Relaxed structures: amorphous SiO2/HfO2 with an oxide layer of 75% Mg and 25% Te

Each slab has the added oxide between SiO2 below and HfO2 above. Learned potentials melted, quenched and relaxed it. DFT then relaxed only its middle, for up to 12 steps.

A slab (Hf24Mg6O106Si24Te2), relaxed in r2SCAN:
162
Lattice="10.5 0 0 0 10.5 0 0 0 29" pbc="T T F"
O 7.549 8.555 5.453
O 9.002 6.321 5.634
O 10.416 8.448 5.59
O 5.518 10.246 5.797
O 6.22 2.295 5.984
Si 8.935 7.883 5.994
O 3.552 1.296 6.094
O 8.865 1.651 6.178
O 2.024 6.709 6.247
O 2.268 9.375 6.206
O 0.997 1.225 6.323
O 8.237 4.099 6.444
O 0.493 4.634 6.393
Si 5.123 1.172 6.475
Si 1.264 8.144 6.493
Si 6.49 9.203 6.532
Si 2.34 0.419 6.729
Si 7.66 2.62 6.696
Si 9.44 5.14 6.662
Si 10.136 1.412 7.148
Si 1.809 5.321 7.113
O 3.163 4.462 7.415
O 5.609 8.139 7.387
O 8.773 8.165 7.602
O 7.305 10.165 7.58
O 9.89 0.076 8.026
O 0.75 8.021 8.042
O 5.156 1.197 8.112
O 9.471 5.821 8.14
O 10.246 2.674 8.176
O 2.434 0.303 8.338
O 7.465 2.416 8.3
Si 8.641 9.618 8.304
O 1.423 5.681 8.666
O 5.323 3.706 8.813
Si 4.047 4.688 8.807
O 4.529 6.225 8.819
Si 0.167 6.698 8.839
Si 5.025 7.752 8.863
Si 6.013 2.256 9.009
O 3.753 8.69 9.28
Si 2.935 10.01 9.673
Si 10.441 2.802 9.835
O 6.161 7.989 9.942
O 8.366 9.49 9.864
O 3.303 4.306 10.179
O 0.866 1.561 10.438
O 10.201 7.011 10.358
O 6.125 1.793 10.532
O 4.002 0.314 10.611
O 0.637 4.03 10.563
O 9.009 2.645 10.653
O 1.687 9.652 10.653
Si 7.244 8.794 10.786
Si 5.338 0.691 11.419
Si 0.81 0.271 11.486
O 8.677 5.147 11.609
Te 2.835 5.46 11.631
Si 9.229 6.665 11.629
O 6.528 10.03 11.595
O 7.951 7.681 11.673
Si 8.854 3.585 12.033
O 4.648 5.872 11.988
O 9.849 10.482 11.956
Mg 1.329 2.886 12.141
Mg 8.229 0.98 12.278
O 1.784 0.878 12.714
O 7.576 2.919 12.699
O 2.661 4.077 12.784
O 4.941 1.189 12.88
O 10.105 3.212 13.061
O 9.882 6.935 13.069
Te 5.956 5.709 13.538
Hf 3.424 0.421 13.898
O 7.764 0.747 14.134
O 4.092 9.137 14.194
O 5.597 4.142 14.373
Si 9.111 7.472 14.428
O 9.426 9.069 14.509
Mg 6.893 2.679 14.611
O 4.712 6.61 14.602
O 7.528 7.247 14.698
Si 8.746 10.425 15.119
Hf 10.137 2.931 15.183
Si 4.048 7.92 15.309
O 1.429 3.665 15.362
O 8.535 4.043 15.422
O 9.882 1.016 15.527
O 3.455 1.108 15.635
O 9.864 6.67 15.608
O 2.567 7.658 15.712
Mg 0.844 7.698 16.397
O 7.775 9.948 16.363
O 6.239 2.21 16.522
Mg 7.096 8.049 16.487
O 5.044 8.232 16.621
Hf 9.01 5.339 17.034
Hf 1.91 4.129 17.194
O 0.397 9.385 17.153
O 10.166 3.445 17.343
O 3.854 4.423 17.324
O 6.962 5.256 17.398
O 0.807 5.971 17.529
Hf 3.688 1.071 17.623
Hf 7.149 0.875 17.72
Hf 5.649 3.777 17.939
O 8.288 7.214 17.858
O 2.193 2.321 17.977
O 5.495 10.418 18.195
O 9.054 0.676 18.533
O 2.854 10.012 18.522
Hf 4.449 8.64 18.565
O 7.469 2.598 18.77
O 3.228 7.127 18.762
O 4.6 2.302 18.913
Hf 0.327 10.049 18.874
Hf 9.436 2.71 19.142
O 8.941 4.875 19.127
Hf 7.335 6.215 19.334
Hf 1.543 6.494 19.307
O 1.549 4.512 19.621
O 5.991 7.909 19.619
O 5.92 4.806 19.715
O 0.534 8.191 19.74
O 0.554 1.437 19.777
Mg 2.848 2.957 19.847
O 4.33 2.942 21.373
O 9.582 2.945 21.364
O 4.331 6.438 21.373
O 9.582 6.437 21.363
O 4.335 9.938 21.371
O 9.585 9.937 21.363
O 1.609 2.933 21.565
O 6.856 2.937 21.568
O 1.61 6.433 21.567
O 6.859 6.436 21.569
O 1.612 9.934 21.562
O 6.859 9.936 21.564
Hf 0.5 1.183 21.847
Hf 0.499 8.182 21.848
Hf 5.747 1.186 21.857
Hf 0.496 4.684 21.85
Hf 5.744 4.687 21.858
Hf 5.748 8.187 21.857
Hf 8.336 9.935 22.949
Hf 3.08 2.932 22.957
Hf 8.334 2.937 22.951
Hf 3.081 6.432 22.957
Hf 8.335 6.434 22.952
Hf 3.082 9.932 22.955
O 4.378 1.186 23.329
O 9.629 1.188 23.317
O 4.375 4.687 23.332
O 9.628 4.689 23.324
O 4.377 8.185 23.328
O 9.63 8.185 23.32
O 1.935 1.181 23.379
O 7.19 1.185 23.378
O 1.934 4.681 23.38
O 7.188 4.686 23.382
O 1.935 8.184 23.379
O 7.189 8.188 23.38

A slab (Hf24Mg6O106Si24Te2), relaxed in r2SCAN:
162
Lattice="10.5 0 0 0 10.5 0 0 0 29" pbc="T T F"
O 5.884 4.93 5.465
O 6.747 2.186 5.551
O 7.482 9.965 5.617
O 4.007 6.961 5.75
O 6.456 7.503 5.763
O 4.28 2.982 5.914
O 2.395 1.121 6.033
O 2.08 8.963 5.958
Si 5.82 3.424 6.121
O 1.711 3.65 6.117
O 1.597 6.34 6.087
Si 5.43 6.338 6.193
Si 7.099 0.85 6.418
Si 2.645 7.499 6.439
Si 7.484 8.54 6.429
O 9.919 5.189 6.537
O 8.898 7.745 6.476
Si 2.865 2.581 6.554
Si 1.023 4.974 6.729
Si 1.762 10.338 6.788
O 0.201 0.15 7.118
O 5.765 0.5 7.317
O 8.332 1.097 7.438
Si 9.241 6.435 7.366
O 6.34 3.605 7.662
O 5.428 6.012 7.808
O 2.886 7.628 8.044
O 7.07 8.876 7.977
O 7.943 5.783 8.057
Si 9.657 0.679 8.248
O 3.097 2.569 8.154
O 2.472 10.2 8.232
O 1.308 4.886 8.331
Si 6.574 5.019 8.445
O 10.321 6.966 8.487
Si 6.027 9.979 8.568
O 10.076 2.051 9.042
Si 3.154 8.936 8.966
O 4.735 9.194 9.096
Si 0.568 5.779 9.436
O 9.386 10.302 9.569
Si 3.037 2.712 9.796
O 6.67 0.094 9.915
O 10.006 4.651 10.117
O 6.625 4.888 10.055
Si 10.455 3.067 10.215
O 3.638 4.2 10.162
O 2.407 8.929 10.39
O 3.701 1.48 10.51
O 1.514 2.932 10.47
O 1.703 6.106 10.519
Si 9.566 0.613 11.015
Si 3.182 5.52 10.979
O 4.287 6.634 11.065
O 9.418 2.301 11.29
Mg 6.172 6.515 11.335
O 7.233 8.229 11.304
Si 6.935 9.825 11.332
O 0.591 0.292 11.407
Mg 7.552 3.879 11.54
Si 1.314 9.313 11.522
O 0.201 8.225 11.748
O 8.383 10.457 11.886
Mg 4.024 0.501 12.105
Mg 8.949 7.671 12.159
O 7.799 5.736 12.408
O 5.817 10.213 12.413
O 2.928 5.038 12.61
O 6.608 2.843 12.803
O 2.364 9.693 12.786
O 4.127 1.895 13.47
Si 3.44 6.068 13.824
Si 5.629 2.365 13.943
Mg 2.967 3.404 13.912
O 5.035 6.246 13.887
Si 8.347 5.693 13.95
O 2.552 7.391 13.957
O 9.409 4.472 14.053
O 9.036 7.184 14.131
Si 2.17 8.957 14.249
Te 7.294 10.15 14.463
O 0.659 9.005 14.777
O 6.307 1.193 14.957
O 5.182 3.517 15.014
O 5.968 8.995 15.025
O 3.132 5.09 15.123
O 1.458 2.811 15.179
O 7.317 5.565 15.182
O 3.185 9.611 15.297
Hf 5.469 5.329 15.718
Hf 10.219 3.918 15.759
O 0.386 5.872 15.83
Hf 10.145 7.699 15.87
O 8.389 9.652 16
O 8.832 2.517 16.091
Hf 4.598 8.816 16.434
O 4.191 6.885 16.635
Mg 2.25 6.091 16.708
Te 2.466 2.34 16.808
O 1.294 7.795 17.306
O 1.192 1.139 17.383
O 1.645 3.97 17.484
O 6.265 4.233 17.474
O 6.349 8.022 17.567
O 9.425 4.425 17.696
O 9.215 7.733 17.708
O 7.083 0.846 17.842
Hf 7.958 2.858 17.787
Hf 7.86 9.365 17.96
O 4.446 9.984 18.04
O 4.237 2.439 18.721
Hf 0.33 7.945 19.012
Hf 5.5 0.821 19.116
O 9.465 2.321 19.081
O 4.145 5.841 19.088
O 9.492 9.796 19.058
Hf 0.344 0.781 19.231
Hf 0.293 4.09 19.16
Hf 5.228 4.155 19.2
Hf 5.438 7.353 19.231
O 0.939 6.001 19.538
O 1.449 2.512 19.729
O 6.671 2.63 19.662
O 6.683 5.97 19.693
O 1.459 9.538 19.666
O 6.575 9.462 19.681
O 0.212 0.763 21.302
O 5.464 0.76 21.304
O 5.46 4.25 21.306
O 0.209 4.25 21.312
O 0.211 7.749 21.302
O 5.462 7.75 21.299
O 2.737 0.753 21.493
O 7.987 0.757 21.5
O 2.733 4.249 21.506
O 7.985 4.253 21.509
O 2.733 7.747 21.49
O 7.984 7.755 21.497
Hf 1.617 2.5 21.792
Hf 6.869 2.504 21.794
Hf 1.617 5.997 21.791
Hf 6.869 6.003 21.789
Hf 1.621 9.501 21.779
Hf 6.872 9.505 21.787
Hf 4.203 0.75 22.883
Hf 9.456 0.754 22.887
Hf 4.205 4.248 22.889
Hf 9.453 4.253 22.895
Hf 4.202 7.748 22.879
Hf 9.453 7.753 22.884
O 0.245 9.505 23.246
O 0.245 2.5 23.266
O 3.054 2.496 23.318
O 5.493 2.502 23.263
O 8.305 2.503 23.323
O 0.243 6.005 23.263
O 3.055 6.003 23.315
O 5.493 6.002 23.255
O 8.303 6.008 23.317
O 3.054 9.498 23.304
O 5.493 9.501 23.251
O 8.306 9.504 23.315

A slab (Hf24Mg6O106Si24Te2), relaxed in r2SCAN:
162
Lattice="10.5 0 0 0 10.5 0 0 0 29" pbc="T T F"
O 0.84 8.941 5.454
O 9.098 7.178 5.696
O 3.725 9.862 5.717
O 5.346 7.885 5.773
O 6.382 10.398 5.907
O 1.665 0.791 6.021
O 8.989 4.465 5.958
O 8.192 1.866 6.113
O 4.191 5.452 6.149
O 2.261 3.598 6.185
O 6.791 5.821 6.173
Si 9.937 8.491 6.233
Si 2.143 9.735 6.158
Si 5.168 9.394 6.34
O 8.937 9.77 6.322
Si 8.383 5.905 6.443
Si 7.77 0.373 6.621
Si 5.375 6.476 6.571
Si 1.586 2.216 6.783
Si 9.028 3.075 6.81
O 0.037 2.566 6.989
Si 2.922 4.879 6.977
O 1.899 6.135 7.216
O 2.336 8.826 7.519
O 10.449 7.977 7.687
Si 1.474 7.513 7.995
O 5.347 9.317 7.969
O 8.534 5.994 8.068
O 7.542 0.557 8.217
O 2.355 1.893 8.169
O 5.153 6.781 8.168
O 8.458 3.424 8.308
O 3.437 4.273 8.408
Si 5.214 8.133 9.084
Si 2.932 2.97 9.223
Si 8.52 4.809 9.178
O 1.459 6.979 9.538
Si 7.394 0.425 9.813
O 4.329 2.449 9.792
O 7.143 4.918 10.016
O 9.879 5.124 9.987
O 6.399 7.585 10.11
O 5.836 0.312 10.228
O 4.204 8.831 10.218
O 7.912 1.832 10.456
Mg 5.525 3.694 10.454
Si 0.214 6.466 10.495
O 8.194 9.708 10.473
O 2.051 3.039 10.626
O 9.8 7.773 10.611
Si 6.332 6.155 10.884
O 4.931 5.457 11.062
Si 4.596 10.2 11.055
O 3.271 0.598 11.373
Si 9.42 9.145 11.404
O 10.469 10.283 11.707
Si 2.771 2.092 11.825
O 0.733 5.891 11.906
Si 8.008 2.17 12.031
O 6.611 3.096 12.214
O 7.186 6.126 12.264
O 9.407 2.772 12.458
O 4.04 2.939 12.494
Mg 0.784 4.002 12.616
O 5.24 10.017 12.58
O 7.598 0.81 12.905
O 1.598 2.134 12.924
O 8.986 8.53 12.883
Mg 10.451 1.043 13.181
Te 2.235 6.873 13.229
Si 5.385 3.096 13.329
Si 6.212 0.301 13.598
O 2.238 5.124 13.801
Si 6.912 5.625 13.767
O 5.618 4.523 14.1
O 5.594 1.738 14.241
O 8.266 4.858 14.255
O 0.737 7.574 14.32
Si 9.829 8.443 14.267
O 6.288 6.903 14.53
O 3.344 7.535 14.685
O 10.281 9.97 14.708
O 9.445 1.822 14.952
O 6.35 9.954 14.982
O 8.806 7.733 15.307
Te 8.672 3.451 15.642
Mg 4.469 6.186 15.581
Hf 7.01 8.21 15.927
O 10.301 4.217 16.052
Mg 2.303 7.947 16.325
Hf 10.057 0.408 16.526
Mg 5.83 0.681 16.57
O 5.905 6.73 16.949
O 8.434 9.695 16.868
O 3.008 6.182 16.972
O 1.26 1.652 17.085
O 4.18 1.785 17.163
O 1.035 9.459 17.165
O 9.323 2.213 17.398
O 3.514 9.17 17.592
O 6.67 2.053 17.708
O 6.176 9.357 17.679
Hf 2.77 0.52 17.874
Hf 0.562 3.475 17.899
O 8.018 5.623 18.125
O 0.636 5.548 18.154
O 4.551 4.434 18.614
Hf 6.072 5.851 18.699
Hf 2.747 5.733 18.833
Hf 8.007 9.33 18.842
O 9.637 0.119 18.884
Hf 5.092 2.47 18.882
Hf 8.236 2.193 19.072
O 9.495 7.89 19.082
Hf 0.618 9.118 19.109
Hf 4.805 8.97 19.161
O 4.369 0.526 19.306
O 2.003 3.81 19.338
Hf 9.524 5.831 19.255
O 4.377 7.026 19.26
O 9.675 3.721 19.351
O 1.732 0.248 19.568
O 7.131 0.476 19.645
O 6.835 3.698 19.589
O 1.706 7.472 19.584
O 6.798 7.69 19.563
O 3.143 2.171 21.195
O 8.391 2.182 21.187
O 3.145 5.677 21.194
O 8.395 5.668 21.187
O 3.141 9.173 21.195
O 8.389 9.17 21.186
O 0.617 2.175 21.381
O 5.865 2.175 21.382
O 0.62 5.676 21.386
O 5.868 5.674 21.38
O 0.615 9.175 21.381
O 5.864 9.175 21.383
Hf 1.734 0.425 21.677
Hf 6.981 0.425 21.67
Hf 1.737 3.925 21.678
Hf 6.988 3.925 21.672
Hf 1.736 7.426 21.679
Hf 6.983 7.425 21.669
Hf 4.402 2.173 22.777
Hf 9.649 2.174 22.771
Hf 4.405 5.673 22.775
Hf 9.649 5.672 22.773
Hf 4.399 9.173 22.778
Hf 9.648 9.173 22.77
O 3.108 0.423 23.149
O 8.358 0.426 23.135
O 3.114 3.926 23.147
O 8.361 3.927 23.148
O 8.359 7.422 23.139
O 0.298 0.424 23.199
O 5.551 0.424 23.202
O 0.302 3.923 23.201
O 5.555 3.924 23.2
O 0.3 7.426 23.203
O 3.111 7.426 23.151
O 5.553 7.423 23.199

A slab (Hf24Mg6O106Si24Te2), relaxed in r2SCAN:
162
Lattice="10.5 0 0 0 10.5 0 0 0 29" pbc="T T F"
O 9.739 0.756 5.447
O 1.187 9.284 5.576
O 9.006 8.667 5.774
O 8.738 3.546 5.873
O 8.251 6.157 5.858
Si 10.173 9.781 6.033
O 2.245 6.961 6.233
O 3.973 8.956 6.175
O 6.047 0.08 6.291
Si 9.345 2.083 6.357
O 5.645 2.652 6.383
O 3.972 4.904 6.382
O 6.487 8.022 6.444
Si 2.411 8.58 6.448
Si 8.047 7.609 6.571
Si 8.325 4.835 6.795
O 3.032 2.526 6.901
Si 5.438 9.182 6.851
O 0.265 2.458 7.023
Si 4.377 3.445 7.014
Si 6.451 1.424 7.095
O 8.058 1.578 7.217
Si 2.793 5.747 7.162
O 1.712 4.614 7.633
O 6.914 4.845 7.642
Si 1.647 2.975 7.655
O 10.213 9.863 7.654
O 9.506 5.06 7.907
O 2.159 9.079 7.984
O 8.411 7.379 8.18
O 3.34 6.514 8.474
O 5.422 9.258 8.494
O 5.941 1.275 8.628
O 4.755 3.789 8.575
O 0.404 7.352 8.577
Si 0.667 8.96 8.598
Si 9.608 6.411 8.806
Si 6.05 4.673 9.023
O 1.731 2.239 9.085
Si 5.728 10.449 9.532
O 5.458 5.979 9.796
O 7.117 3.995 10.021
Si 3.936 6.534 9.967
O 0.579 9.38 10.169
O 7.14 10.209 10.291
O 9.599 6.074 10.379
Si 1.348 2.475 10.6
O 0.4 3.775 10.588
O 3.862 7.995 10.626
O 4.619 10.45 10.723
O 2.996 5.649 10.968
O 0.502 1.246 11.165
O 8.088 1.967 11.31
O 2.76 2.622 11.367
Si 10.138 4.93 11.396
Si 7.493 3.485 11.509
Si 0.239 10.211 11.52
Si 7.791 0.431 11.562
Si 4.363 9.12 11.668
O 9.124 10.076 11.894
O 8.801 4.336 12.088
O 5.781 8.569 12.288
O 0.779 5.499 12.431
O 6.268 3.488 12.498
Si 2.411 5.625 12.469
O 6.893 0.287 12.963
Si 3.003 2.697 12.964
O 3.453 9.394 12.961
O 0.78 9.796 12.969
O 3.196 4.329 13.216
O 2.898 6.703 13.544
O 4.1 1.779 13.642
O 1.586 2.219 13.605
Si 6.505 9.253 13.574
Mg 6.02 2.038 13.768
Mg 9.538 9.49 13.958
Mg 2.262 0.262 14.05
O 7.824 8.473 14.061
O 7.543 2.663 14.823
Te 7.569 4.521 14.776
Hf 3.717 8.193 14.78
O 5.224 6.768 14.88
O 5.522 9.367 14.857
Hf 3.878 5.233 15.149
Te 0.769 2.798 15.486
O 2.452 9.482 15.534
O 2.054 4.187 15.649
O 5.601 4.281 15.646
O 9.348 4.511 15.603
O 9.471 10.341 15.633
Mg 6.855 7.633 15.683
O 1.853 1.34 16.033
O 3.066 6.666 16.21
O 7.45 5.839 16.407
O 7.438 8.675 17.306
O 0.402 3.424 17.429
O 0.576 8.799 17.443
Hf 2.066 10.263 17.42
O 7.449 3.481 17.54
Hf 9.241 9.92 17.459
O 3.997 4.276 17.623
Hf 9.163 4.755 17.633
Mg 2.079 5.258 17.6
O 4.008 9.435 17.643
Hf 5.978 4.934 17.695
O 0.123 6.039 18.047
Mg 5.912 10.222 17.978
O 7.834 0.608 18.325
O 0.149 0.668 18.273
O 5.479 6.777 18.383
O 2.541 1.426 18.643
O 5.432 1.505 18.64
O 7.869 5.812 18.846
Hf 3.937 2.804 19.038
O 2.467 6.652 18.972
Hf 3.949 7.978 19.026
Hf 7.296 2.314 19.095
Hf 0.669 2.375 19.113
Hf 0.679 7.66 19.067
Hf 7.355 7.677 19.087
O 9.215 8.621 19.425
O 9.261 3.394 19.459
O 2.178 9.136 19.536
O 2.148 3.78 19.603
O 5.771 3.873 19.567
O 5.793 9.015 19.612
O 7.467 2.55 21.212
O 0.454 2.552 21.206
O 3.979 2.553 21.209
O 0.469 7.802 21.204
O 3.989 7.804 21.202
O 7.479 7.801 21.207
O 0.472 5.078 21.404
O 3.977 5.079 21.405
O 7.473 5.08 21.41
O 0.47 10.33 21.397
O 3.975 10.331 21.395
O 7.473 10.331 21.404
Hf 2.222 3.971 21.689
Hf 5.725 3.966 21.698
Hf 9.219 3.965 21.695
Hf 2.224 9.221 21.682
Hf 5.725 9.217 21.686
Hf 9.221 9.216 21.688
Hf 0.466 1.303 22.789
Hf 3.971 1.302 22.79
Hf 7.469 1.303 22.797
Hf 0.475 6.555 22.79
Hf 3.98 6.557 22.79
Hf 7.478 6.557 22.797
O 2.22 0.162 23.207
O 5.717 0.157 23.213
O 9.222 0.157 23.215
O 2.214 2.602 23.156
O 5.719 2.599 23.175
O 9.213 2.6 23.173
O 2.226 5.415 23.213
O 5.724 5.411 23.221
O 9.228 5.41 23.219
O 2.23 7.855 23.153
O 5.73 7.853 23.165
O 9.226 7.852 23.167

A slab (Hf24Mg6O106Si24Te2), relaxed in r2SCAN:
162
Lattice="10.5 0 0 0 10.5 0 0 0 28" pbc="T T F"
O 8.508 2.124 5.086
O 2.84 7.321 5.136
O 8 7.351 5.097
O 0.157 7.94 5.054
O 0.565 1.267 5.241
O 5.884 2.443 5.326
O 5.411 6.386 5.301
O 2.162 9.77 5.25
O 3.276 1.653 5.457
O 7.429 4.682 5.454
O 9.048 9.944 5.452
Si 1.643 8.293 5.633
Si 9.534 1 5.719
Si 9.2 8.319 5.703
Si 7.337 3.072 5.76
Si 6.974 6.236 5.773
Si 1.981 0.748 5.866
Si 3.934 6.487 5.995
O 3.195 5.057 6.221
Si 4.66 1.943 6.275
O 4.979 0.571 7.091
O 1.437 8.235 7.23
O 9.583 1.3 7.323
O 9.196 7.953 7.306
O 7.467 2.858 7.368
O 4.41 3.12 7.365
O 7.012 6.582 7.374
O 4.149 7.168 7.437
O 1.915 0.639 7.511
Si 3.121 4.091 7.508
O 1.792 3.168 7.64
O 7.395 0.229 7.938
Si 8.22 1.629 8.126
Si 5.835 0.018 8.344
Si 8.152 7.243 8.334
Si 1.863 1.843 8.603
O 5.518 8.994 8.56
Si 1.584 8.045 8.789
O 3.509 4.798 8.905
Si 4.435 7.855 8.861
O 8.773 5.898 9.088
O 1.482 6.484 9.242
O 3.036 8.591 9.288
O 7.855 8.266 9.513
O 8.47 1.94 9.636
O 0.403 8.834 9.56
O 5.501 0.927 9.681
O 0.712 1.49 9.741
O 2.958 2.388 9.707
O 5.032 6.955 10.066
Si 3.469 3.883 10.248
Si 8.931 5.391 10.629
Si 1.337 5.979 10.783
O 4.866 3.374 10.899
O 10.497 5.097 10.927
Si 5.346 1.783 11.078
Si 8.275 2.419 11.139
O 8.214 4.027 11.106
Si 7.964 8.114 11.127
O 2.535 4.909 11.18
Si 0.292 8.803 11.179
Si 0.629 1.316 11.371
O 8.34 6.589 11.535
O 1.046 7.4 11.634
Si 5.21 7.492 11.633
O 9.245 8.993 11.613
O 1.044 10.194 11.647
O 6.87 1.883 11.731
O 6.525 8.535 11.667
O 9.599 1.784 11.897
O 4.345 1.101 12.126
O 3.927 8.281 12.066
Mg 3.226 9.968 12.222
O 1.559 2.108 12.394
O 5.609 6.343 12.692
Mg 3.179 1.809 13.688
Mg 0.436 2.729 13.935
O 2.649 10.377 13.979
O 2.891 3.67 14.372
O 0.298 4.563 14.413
Hf 5.825 7.069 14.544
O 10.147 9.22 14.543
Te 1.998 5.286 14.586
O 6.987 8.659 14.663
Te 6.023 2.424 15.082
O 0.499 1.324 15.213
O 3.991 6.997 15.209
O 4.433 1.51 15.303
Hf 1.337 9.993 15.277
O 7.298 1.084 15.393
Hf 8.477 9.7 15.403
O 6.711 5.827 15.708
O 2.013 5.601 16.532
O 6.008 2.84 16.915
O 1.951 8.251 16.903
O 8.753 8.367 16.889
O 1.988 0.303 17.014
O 9.271 0.298 16.997
O 2.048 2.848 17.126
O 9.234 2.945 17.164
O 9.253 5.837 17.25
Hf 3.653 6.982 17.163
O 5.573 7.873 17.169
Mg 3.593 1.554 17.311
Hf 7.498 6.742 17.335
Hf 0.356 1.674 17.405
Mg 7.718 1.655 17.51
Mg 0.442 6.781 17.518
O 4.072 5.243 18.159
O 4.034 10.45 18.401
O 7.169 10.462 18.379
Hf 2.213 4.154 18.565
Hf 9.27 4.31 18.604
O 7.19 5.263 18.638
Hf 2.062 9.474 18.613
Hf 9.119 9.464 18.635
Hf 5.683 3.922 18.689
Hf 5.616 9.285 18.663
O 0.622 5.306 18.816
O 0.356 0.159 18.901
O 3.684 7.98 19.032
O 0.291 8.131 19.004
O 0.399 2.844 19.12
O 3.932 2.794 19.053
O 7.346 2.76 19.138
O 7.443 7.999 19.107
O 2.12 3.947 20.736
O 9.118 3.948 20.732
O 5.617 3.954 20.734
O 2.121 9.196 20.735
O 5.618 9.203 20.732
O 9.115 9.199 20.733
O 2.118 1.418 20.928
O 5.617 1.426 20.926
O 9.119 1.421 20.928
O 2.117 6.668 20.93
O 5.618 6.676 20.933
O 9.118 6.671 20.923
Hf 0.369 2.535 21.218
Hf 3.867 2.539 21.217
Hf 7.368 2.54 21.215
Hf 0.368 7.785 21.215
Hf 3.866 7.788 21.22
Hf 7.368 7.79 21.216
Hf 2.117 5.199 22.321
Hf 5.617 5.202 22.321
Hf 9.117 5.201 22.315
Hf 2.117 10.449 22.32
Hf 5.617 10.453 22.316
Hf 9.116 10.45 22.318
O 0.367 1.097 22.747
O 3.867 1.098 22.744
O 7.366 1.1 22.741
O 0.367 3.905 22.689
O 3.869 3.907 22.692
O 7.368 3.907 22.689
O 0.365 6.348 22.744
O 3.865 6.348 22.748
O 7.371 6.35 22.743
O 0.366 9.155 22.686
O 3.869 9.157 22.693
O 7.368 9.157 22.691

A slab (Hf24Mg6O106Si24Te2), relaxed in r2SCAN:
162
Lattice="10.5 0 0 0 10.5 0 0 0 29" pbc="T T F"
O 2.934 7.616 5.296
O 2.021 5.082 5.449
O 2.283 10.496 5.664
O 10.009 3.853 5.815
O 4.697 5.555 5.854
Si 3.159 6.142 5.98
O 1.854 2.555 6.069
O 7.084 4.106 6.07
Si 1.091 3.98 6.248
Si 2.674 8.983 6.178
O 6.705 0.15 6.428
Si 2.622 1.268 6.648
O 4.266 1.364 6.636
O 9.384 10.019 6.625
Si 8.585 3.684 6.661
Si 6.032 5.204 6.744
O 4.204 9.258 6.755
Si 5.177 0.056 7.035
O 8.49 2.088 7.005
O 6.965 6.523 6.997
O 1.292 8.655 7.009
Si 8.154 0.487 7.156
O 9.471 7.399 7.228
Si 10.236 8.835 7.42
O 2.877 6.383 7.567
O 1.141 4.42 7.814
O 8.774 4.814 7.841
Si 8.352 6.4 7.86
O 2.164 1.002 8.207
O 5.543 4.683 8.218
Si 2.068 5.465 8.63
O 5.476 10.496 8.598
O 8.065 0.122 8.734
O 10.206 9.215 9.001
O 8.036 6.876 9.37
O 3.216 4.729 9.547
O 1.053 6.345 9.486
Si 4.86 4.827 9.669
Si 9.138 10.127 9.826
Si 2.327 0.792 9.874
O 3.529 10.225 10.128
Si 5.11 10.271 10.123
O 5.072 6.233 10.442
O 9.522 1.038 10.525
O 2.512 2.188 10.543
O 5.222 3.583 10.631
O 5.621 8.823 10.615
O 1.268 10.409 10.79
Si 8.399 7.426 10.854
O 8.521 9.052 10.87
O 5.689 0.952 11.06
Si 0.799 6.496 11.088
O 7.592 2.714 11.31
Mg 2.72 3.798 11.4
O 9.708 6.659 11.37
Si 5.597 7.427 11.395
Si 6.015 2.462 11.539
O 1.532 7.862 11.509
Si 8.948 1.925 11.743
O 1.501 5.261 11.797
O 7.127 7.076 11.818
Si 1.385 9.38 12.027
O 9.985 3.07 12.271
O 4.799 7.641 12.817
O 0.023 9.567 12.849
O 8.565 0.909 12.944
O 2.704 9.458 13.037
O 5.632 2.632 13.093
O 3.589 4.222 13.118
Mg 2.041 5.303 13.684
Si 9.26 10.136 13.705
Si 3.557 8.268 13.78
Te 9.506 3.853 14.041
O 8.15 9.018 14.019
Si 4.576 3.409 14.114
O 10.492 5.393 14.087
O 2.679 7.073 14.388
Mg 6.397 8.302 14.417
O 0.256 2.742 14.836
O 3.692 2.297 14.907
O 4.482 9.003 14.919
O 9.863 0.144 15.097
O 5.443 4.288 15.193
O 7.279 6.679 15.196
Mg 3.945 0.384 15.5
O 0.167 7.869 15.516
O 2.106 4.698 15.584
Mg 8.731 7.942 15.71
O 2.036 0.683 15.924
Hf 1.852 2.762 16.071
Hf 6.782 5.253 16.34
Hf 1.516 6.57 16.256
Hf 0.669 9.721 16.301
O 6.712 9.018 16.388
O 8.354 3.996 16.497
O 5.666 0.999 16.732
Te 7.469 0.179 16.904
O 2.171 8.375 17.066
Mg 4.933 8.448 17.282
O 9.224 9.215 17.255
O 3.293 3.002 17.608
O 0.165 5.884 17.711
O 5.415 6.196 17.664
O 0.501 2.971 17.76
O 3.863 10.057 17.82
O 2.694 5.977 17.875
O 7.909 5.982 18.114
Hf 9.283 4.482 18.205
O 0.81 10.376 18.221
Hf 4.433 1.457 18.301
Hf 4.181 4.699 18.455
O 5.607 3.164 18.731
O 7.61 0.147 18.8
O 5.852 8.608 19.003
Hf 2.374 9.34 19.015
Hf 9.682 9.501 19.197
O 0.652 8.055 19.365
Hf 1.425 6.148 19.456
Hf 6.647 6.859 19.48
Hf 0.944 2.433 19.623
O 2.619 1.139 19.654
O 2.8 4.457 19.825
O 3.291 7.693 19.816
O 9.992 1.077 19.936
O 8.163 3.802 19.878
O 5.148 0.897 20.047
O 0.132 4.458 19.964
O 8.213 8.333 20.014
O 5.345 5.18 20.383
Hf 6.389 3.054 20.648
Hf 6.379 9.818 20.631
O 7.809 6.189 21.113
O 7.275 1.408 21.224
O 5.812 7.759 21.331
O 2.285 9.568 21.33
O 1.92 2.923 21.455
O 2.139 6.183 21.47
O 10.296 9.543 21.453
Hf 3.496 0.931 21.592
Hf 9.102 0.788 21.744
O 4.544 2.75 21.744
Hf 9.135 4.611 21.709
O 10.181 6.401 21.707
Hf 3.439 4.544 21.769
Hf 3.727 7.968 21.778
O 9.79 2.707 21.948
O 4.723 9.892 22.016
Hf 8.798 7.911 22.114
O 7.795 9.704 22.112
O 7.226 4.124 22.489
Hf 6.353 5.988 22.568
O 4.357 6.134 22.83
Hf 1.103 9.641 23.042
Hf 0.927 2.756 23.149
Hf 1.042 6.294 23.168
O 2.315 0.973 23.255
O 10.311 0.791 23.436
O 2.396 8.019 23.408
O 2.308 4.398 23.477
O 10.332 4.582 23.489
O 7.628 7.114 23.519
O 10.369 8.051 23.593
